Relaxed surfaces of Zn3Zr2 (I4/mmm)

Miller indices refer to the conventional cell with roughly a = 3.2 Å, c = 17.3 Å. A slab's termination, or an adsorbate's site, needn't be the most stable one. Unless it was free, the lattice is the bulk crystal's, which may come from another functional.

A (001) slab (6 Zn and 4 Zr atoms), relaxed in r2SCAN:
10
Lattice="3.0411 0 0 0 3.0411 0 0 0 32.3081" pbc="T T F"
Zn 0 0 7.649
Zr 1.521 1.521 9.514
Zn 0 0 11.469
Zr 1.521 1.521 13.395
Zn 0 0 15.404
Zn 1.521 1.521 16.904
Zr 0 0 18.913
Zn 1.521 1.521 20.84
Zr 0 0 22.794
Zn 1.521 1.521 24.659
